Relaxed structures from a DFT study of the reaction SiCl2(g) + H* → SiHCl2* (insertion in a surface bond) at a surface Si atom on H-covered Si(001)-2×1, with one Ge atom just under the site

They can include metastable forms and reference structures, such as a clean host or a free molecule. Learned potentials proposed many of the starting structures, and made any amorphous part.

A slab (Cl2GeH48Si112), relaxed in r2SCAN+rVV10 with the first 64 atoms held:
163
Lattice="15.3748 0 0 0 15.3748 0 0 0 25" pbc="T T F"
H 1.922 0.789 6
H 5.766 0.789 6
H 9.609 0.789 6
H 13.453 0.789 6
H 1.922 3.055 6
H 5.766 3.055 6
H 9.609 3.055 6
H 13.453 3.055 6
H 1.922 4.633 6
H 5.766 4.633 6
H 9.609 4.633 6
H 13.453 4.633 6
H 1.922 6.899 6
H 5.766 6.899 6
H 9.609 6.899 6
H 13.453 6.899 6
H 1.922 8.476 6
H 5.766 8.476 6
H 9.609 8.476 6
H 13.453 8.476 6
H 1.922 10.742 6
H 5.766 10.742 6
H 9.609 10.742 6
H 13.453 10.742 6
H 1.922 12.32 6
H 5.766 12.32 6
H 9.609 12.32 6
H 13.453 12.32 6
H 1.922 14.586 6
H 5.766 14.586 6
H 9.609 14.586 6
H 13.453 14.586 6
Si 1.922 1.922 6.968
Si 5.766 1.922 6.968
Si 9.609 1.922 6.968
Si 13.453 1.922 6.968
Si 1.922 5.766 6.968
Si 5.766 5.766 6.968
Si 9.609 5.766 6.968
Si 13.453 5.766 6.968
Si 1.922 9.609 6.968
Si 5.766 9.609 6.968
Si 9.609 9.609 6.968
Si 13.453 9.609 6.968
Si 1.922 13.453 6.968
Si 5.766 13.453 6.968
Si 9.609 13.453 6.968
Si 13.453 13.453 6.968
Si 0 1.922 8.327
Si 3.844 1.922 8.327
Si 7.687 1.922 8.327
Si 11.531 1.922 8.327
Si 0 5.766 8.327
Si 3.844 5.766 8.327
Si 7.687 5.766 8.327
Si 11.531 5.766 8.327
Si 0 9.609 8.327
Si 3.844 9.609 8.327
Si 7.687 9.609 8.327
Si 11.531 9.609 8.327
Si 0 13.453 8.327
Si 3.844 13.453 8.327
Si 7.687 13.453 8.327
Si 11.531 13.453 8.327
Si 3.879 0 9.685
Si 7.654 0 9.685
Si 11.563 0 9.682
Si 15.344 0 9.682
Si 3.876 3.843 9.684
Si 7.653 3.845 9.686
Si 11.562 3.842 9.681
Si 15.342 3.843 9.682
Si 3.876 7.688 9.686
Si 7.653 7.687 9.689
Si 11.562 7.688 9.683
Si 15.343 7.688 9.684
Si 3.879 11.53 9.685
Si 7.654 11.53 9.685
Si 11.563 11.532 9.681
Si 15.344 11.532 9.681
Si 1.923 0 10.957
Si 9.61 0.001 10.958
Si 1.921 3.842 10.958
Si 9.61 3.841 10.958
Si 1.921 7.688 10.962
Si 9.61 7.688 10.963
Si 1.923 11.533 10.957
Si 9.61 11.531 10.957
Si 5.767 0.001 11.132
Si 13.454 -0.001 11.119
Si 5.762 3.843 11.129
Si 13.452 3.838 11.118
Si 5.762 7.69 11.134
Si 13.452 7.687 11.122
Si 5.766 11.528 11.132
Si 13.454 11.537 11.116
Si 1.922 1.921 12.273
Si 9.612 1.921 12.276
Si 1.911 5.763 12.276
Si 9.628 5.762 12.271
Si 1.917 9.613 12.276
Si 9.614 9.612 12.278
Si 1.922 13.454 12.273
Si 9.611 13.453 12.272
Si 5.767 1.924 12.537
Si 13.455 1.917 12.52
Si 5.738 5.766 12.528
Si 13.451 5.758 12.515
Si 5.767 9.609 12.543
Si 13.453 9.617 12.511
Si 5.766 13.451 12.533
Si 13.454 13.455 12.521
Si 0.107 1.919 13.763
Si 3.731 1.923 13.771
Si 7.803 1.914 13.774
Si 11.43 1.916 13.763
Si 3.718 5.75 13.776
Ge 7.786 5.746 13.801
Si 0.095 5.757 13.761
Si 11.434 5.756 13.764
Si 0.097 9.619 13.759
Si 3.729 9.627 13.775
Si 7.803 9.63 13.778
Si 11.436 9.619 13.759
Si 0.107 13.455 13.763
Si 3.732 13.453 13.77
Si 7.801 13.451 13.768
Si 11.426 13.454 13.762
Si 3.09 7.69 14.947
Si 0.714 0 14.986
Si 3.123 0 14.989
Si 0.702 3.839 14.987
Si 3.108 3.834 15.003
Si 8.435 3.8 15.03
Si 10.838 3.833 14.992
Si 0.669 7.689 14.974
Si 8.447 7.718 14.978
Si 10.865 7.691 14.978
Si 0.706 11.535 14.986
Si 3.112 11.541 15.001
Si 8.42 11.543 15.001
Si 10.826 11.535 14.987
Si 8.411 15.368 14.989
Si 10.82 15.372 14.986
Si 5.746 7.712 16.093
H 0.175 -0.001 16.378
H 3.657 0 16.383
H 0.157 3.839 16.377
H 3.636 3.828 16.396
H 7.913 3.787 16.426
H 11.396 3.835 16.377
H 0.151 7.689 16.374
H 3.522 7.686 16.397
H 8.024 7.73 16.427
H 11.397 7.692 16.372
H 0.161 11.534 16.376
H 3.639 11.55 16.395
H 7.891 11.55 16.394
H 11.371 11.536 16.377
H 7.877 15.369 16.382
H 11.359 15.371 16.378
Cl 5.759 6.041 17.37
Cl 5.732 9.331 17.434

A slab (Cl2GeH48Si112), relaxed in r2SCAN+rVV10 with the first 64 atoms held:
163
Lattice="15.3748 0 0 0 15.3748 0 0 0 25" pbc="T T F"
H 1.922 0.789 6
H 5.766 0.789 6
H 9.609 0.789 6
H 13.453 0.789 6
H 1.922 3.055 6
H 5.766 3.055 6
H 9.609 3.055 6
H 13.453 3.055 6
H 1.922 4.633 6
H 5.766 4.633 6
H 9.609 4.633 6
H 13.453 4.633 6
H 1.922 6.899 6
H 5.766 6.899 6
H 9.609 6.899 6
H 13.453 6.899 6
H 1.922 8.476 6
H 5.766 8.476 6
H 9.609 8.476 6
H 13.453 8.476 6
H 1.922 10.742 6
H 5.766 10.742 6
H 9.609 10.742 6
H 13.453 10.742 6
H 1.922 12.32 6
H 5.766 12.32 6
H 9.609 12.32 6
H 13.453 12.32 6
H 1.922 14.586 6
H 5.766 14.586 6
H 9.609 14.586 6
H 13.453 14.586 6
Si 1.922 1.922 6.968
Si 5.766 1.922 6.968
Si 9.609 1.922 6.968
Si 13.453 1.922 6.968
Si 1.922 5.766 6.968
Si 5.766 5.766 6.968
Si 9.609 5.766 6.968
Si 13.453 5.766 6.968
Si 1.922 9.609 6.968
Si 5.766 9.609 6.968
Si 9.609 9.609 6.968
Si 13.453 9.609 6.968
Si 1.922 13.453 6.968
Si 5.766 13.453 6.968
Si 9.609 13.453 6.968
Si 13.453 13.453 6.968
Si 0 1.922 8.327
Si 3.844 1.922 8.327
Si 7.687 1.922 8.327
Si 11.531 1.922 8.327
Si 0 5.766 8.327
Si 3.844 5.766 8.327
Si 7.687 5.766 8.327
Si 11.531 5.766 8.327
Si 0 9.609 8.327
Si 3.844 9.609 8.327
Si 7.687 9.609 8.327
Si 11.531 9.609 8.327
Si 0 13.453 8.327
Si 3.844 13.453 8.327
Si 7.687 13.453 8.327
Si 11.531 13.453 8.327
Si 3.879 0 9.686
Si 7.651 -0.001 9.687
Si 11.561 0 9.681
Si 15.347 0.001 9.68
Si 3.876 3.843 9.684
Si 7.653 3.844 9.686
Si 11.565 3.843 9.681
Si 15.344 3.843 9.681
Si 3.875 7.689 9.684
Si 7.65 7.688 9.688
Si 11.561 7.688 9.681
Si 15.345 7.686 9.68
Si 3.879 11.531 9.689
Si 7.652 11.531 9.689
Si 11.561 11.531 9.684
Si 15.348 11.531 9.682
Si 1.924 -0.001 10.959
Si 9.607 0.001 10.958
Si 1.922 3.843 10.957
Si 9.612 3.843 10.956
Si 1.922 7.689 10.958
Si 9.607 7.687 10.959
Si 1.925 11.531 10.964
Si 9.606 11.53 10.964
Si 13.455 0.007 11.11
Si 5.763 3.841 11.129
Si 13.455 3.844 11.119
Si 5.759 7.694 11.134
Si 13.453 7.679 11.112
Si 5.766 11.53 11.14
Si 13.456 11.532 11.114
Si 5.764 15.371 11.137
Si 1.924 1.922 12.273
Si 9.614 1.924 12.274
Si 1.915 5.765 12.271
Si 9.624 5.764 12.269
Si 1.927 9.607 12.278
Si 9.609 9.607 12.282
Si 1.927 13.455 12.278
Si 9.608 13.454 12.279
Si 5.766 1.921 12.538
Si 13.46 1.923 12.516
Si 5.735 5.767 12.522
Si 13.456 5.762 12.52
Si 13.462 9.601 12.499
Si 5.752 13.45 12.549
Si 13.461 13.463 12.501
Si 5.752 9.611 12.552
Si 0.099 9.601 13.75
Si 11.448 9.596 13.746
Si 11.444 13.469 13.745
Si 0.109 1.922 13.762
Si 3.73 1.92 13.774
Si 7.806 1.916 13.771
Si 11.435 1.924 13.757
Si 0.104 5.764 13.764
Si 3.717 5.768 13.772
Ge 7.784 5.764 13.796
Si 11.431 5.761 13.762
Si 3.721 9.614 13.799
Si 7.792 9.589 13.79
Si 3.722 13.448 13.798
Si 0.099 13.461 13.75
Si 7.789 13.479 13.785
Si 8.495 11.536 14.888
Si 0.706 0 14.983
Si 3.113 0.004 15
Si 8.434 0.012 15.004
Si 10.838 0.004 14.98
Si 0.71 3.843 14.985
Si 3.118 3.843 14.99
Si 8.43 3.81 15.017
Si 10.834 3.838 14.988
Si 0.702 7.687 14.983
Si 3.109 7.684 15.001
Si 8.448 7.703 15.033
Si 10.849 7.687 14.985
Si 0.669 11.531 14.96
Si 3.065 11.531 15.004
Si 10.887 11.532 14.952
H 0.121 11.531 16.349
H 0.159 -0.001 16.372
H 3.632 0.022 16.398
H 7.923 0.035 16.402
H 0.169 3.841 16.376
H 3.652 3.847 16.384
H 7.903 3.802 16.413
H 11.388 3.838 16.375
H 0.154 7.69 16.372
H 3.629 7.662 16.398
H 7.946 7.687 16.434
H 11.407 7.692 16.37
H 3.497 11.533 16.423
H 8.107 11.532 16.413
H 11.364 11.534 16.366
H 11.384 15.373 16.37
Cl 5.837 9.89 16.998
Cl 5.84 13.178 16.993
Si 6.926 11.535 17.782

A slab (Cl2GeH48Si112), relaxed in r2SCAN+rVV10 with the first 64 atoms held:
163
Lattice="15.3748 0 0 0 15.3748 0 0 0 25" pbc="T T F"
H 1.922 0.789 6
H 5.766 0.789 6
H 9.609 0.789 6
H 13.453 0.789 6
H 1.922 3.055 6
H 5.766 3.055 6
H 9.609 3.055 6
H 13.453 3.055 6
H 1.922 4.633 6
H 5.766 4.633 6
H 9.609 4.633 6
H 13.453 4.633 6
H 1.922 6.899 6
H 5.766 6.899 6
H 9.609 6.899 6
H 13.453 6.899 6
H 1.922 8.476 6
H 5.766 8.476 6
H 9.609 8.476 6
H 13.453 8.476 6
H 1.922 10.742 6
H 5.766 10.742 6
H 9.609 10.742 6
H 13.453 10.742 6
H 1.922 12.32 6
H 5.766 12.32 6
H 9.609 12.32 6
H 13.453 12.32 6
H 1.922 14.586 6
H 5.766 14.586 6
H 9.609 14.586 6
H 13.453 14.586 6
Si 1.922 1.922 6.968
Si 5.766 1.922 6.968
Si 9.609 1.922 6.968
Si 13.453 1.922 6.968
Si 1.922 5.766 6.968
Si 5.766 5.766 6.968
Si 9.609 5.766 6.968
Si 13.453 5.766 6.968
Si 1.922 9.609 6.968
Si 5.766 9.609 6.968
Si 9.609 9.609 6.968
Si 13.453 9.609 6.968
Si 1.922 13.453 6.968
Si 5.766 13.453 6.968
Si 9.609 13.453 6.968
Si 13.453 13.453 6.968
Si 0 1.922 8.327
Si 3.844 1.922 8.327
Si 7.687 1.922 8.327
Si 11.531 1.922 8.327
Si 0 5.766 8.327
Si 3.844 5.766 8.327
Si 7.687 5.766 8.327
Si 11.531 5.766 8.327
Si 0 9.609 8.327
Si 3.844 9.609 8.327
Si 7.687 9.609 8.327
Si 11.531 9.609 8.327
Si 0 13.453 8.327
Si 3.844 13.453 8.327
Si 7.687 13.453 8.327
Si 11.531 13.453 8.327
Si 3.879 0 9.686
Si 7.654 0 9.686
Si 11.563 0.001 9.681
Si 15.345 0.001 9.681
Si 3.875 3.843 9.684
Si 7.653 3.844 9.686
Si 11.563 3.843 9.682
Si 15.341 3.844 9.682
Si 3.875 7.689 9.684
Si 7.653 7.687 9.687
Si 11.562 7.687 9.681
Si 15.342 7.687 9.681
Si 3.879 11.531 9.688
Si 7.654 11.531 9.688
Si 11.562 11.531 9.684
Si 15.345 11.531 9.683
Si 1.923 0.001 10.958
Si 9.61 0.002 10.958
Si 1.92 3.843 10.957
Si 9.61 3.844 10.959
Si 1.92 7.687 10.957
Si 9.61 7.686 10.959
Si 1.924 11.531 10.963
Si 9.609 11.53 10.963
Si 5.766 -0.001 11.132
Si 13.454 0.005 11.115
Si 5.762 3.841 11.128
Si 13.452 3.844 11.122
Si 5.762 7.692 11.129
Si 13.452 7.682 11.118
Si 5.767 11.53 11.137
Si 13.454 11.532 11.12
Si 1.922 1.923 12.274
Si 9.612 1.923 12.276
Si 1.912 5.765 12.272
Si 9.622 5.765 12.272
Si 1.919 9.606 12.276
Si 9.616 9.605 12.278
Si 1.92 13.456 12.277
Si 9.615 13.456 12.275
Si 5.767 1.921 12.536
Si 13.455 1.923 12.52
Si 5.736 5.767 12.52
Si 13.451 5.763 12.524
Si 5.766 9.609 12.543
Si 13.455 9.604 12.51
Si 5.766 13.453 12.54
Si 13.455 13.46 12.511
Si 0.107 1.923 13.762
Si 3.731 1.922 13.771
Si 7.803 1.914 13.773
Si 11.43 1.921 13.763
Si 0.102 5.764 13.765
Si 3.717 5.767 13.769
Ge 7.781 5.766 13.799
Si 11.426 5.763 13.768
Si 0.098 9.601 13.758
Si 3.729 9.593 13.777
Si 7.804 9.6 13.778
Si 11.438 9.603 13.758
Si 0.099 13.462 13.759
Si 3.732 13.469 13.777
Si 7.803 13.469 13.773
Si 11.435 13.462 13.757
Si 3.094 11.531 14.949
Si 8.443 11.536 14.945
Si 0.707 0.004 14.987
Si 3.113 0.009 15.002
Si 8.422 0.003 15.001
Si 10.829 0.002 14.986
Si 0.71 3.843 14.986
Si 3.118 3.843 14.989
Si 8.425 3.81 15.018
Si 10.83 3.838 14.991
Si 0.702 7.685 14.987
Si 3.108 7.68 15.002
Si 8.435 7.712 15.03
Si 10.838 7.69 14.992
Si 0.674 11.531 14.972
Si 10.862 11.533 14.973
Si 5.772 11.531 16.088
H 0.163 0.003 16.377
H 3.639 0.019 16.396
H 7.896 0.013 16.395
H 11.373 0 16.376
H 0.171 3.841 16.378
H 3.654 3.848 16.382
H 7.898 3.802 16.414
H 11.381 3.838 16.378
H 0.157 7.688 16.377
H 3.637 7.668 16.395
H 7.916 7.711 16.427
H 11.395 7.692 16.377
H 0.153 11.53 16.371
H 3.521 11.532 16.399
H 8.004 11.535 16.393
H 11.38 11.534 16.372
Cl 5.769 9.897 17.411
Cl 5.769 13.189 17.38
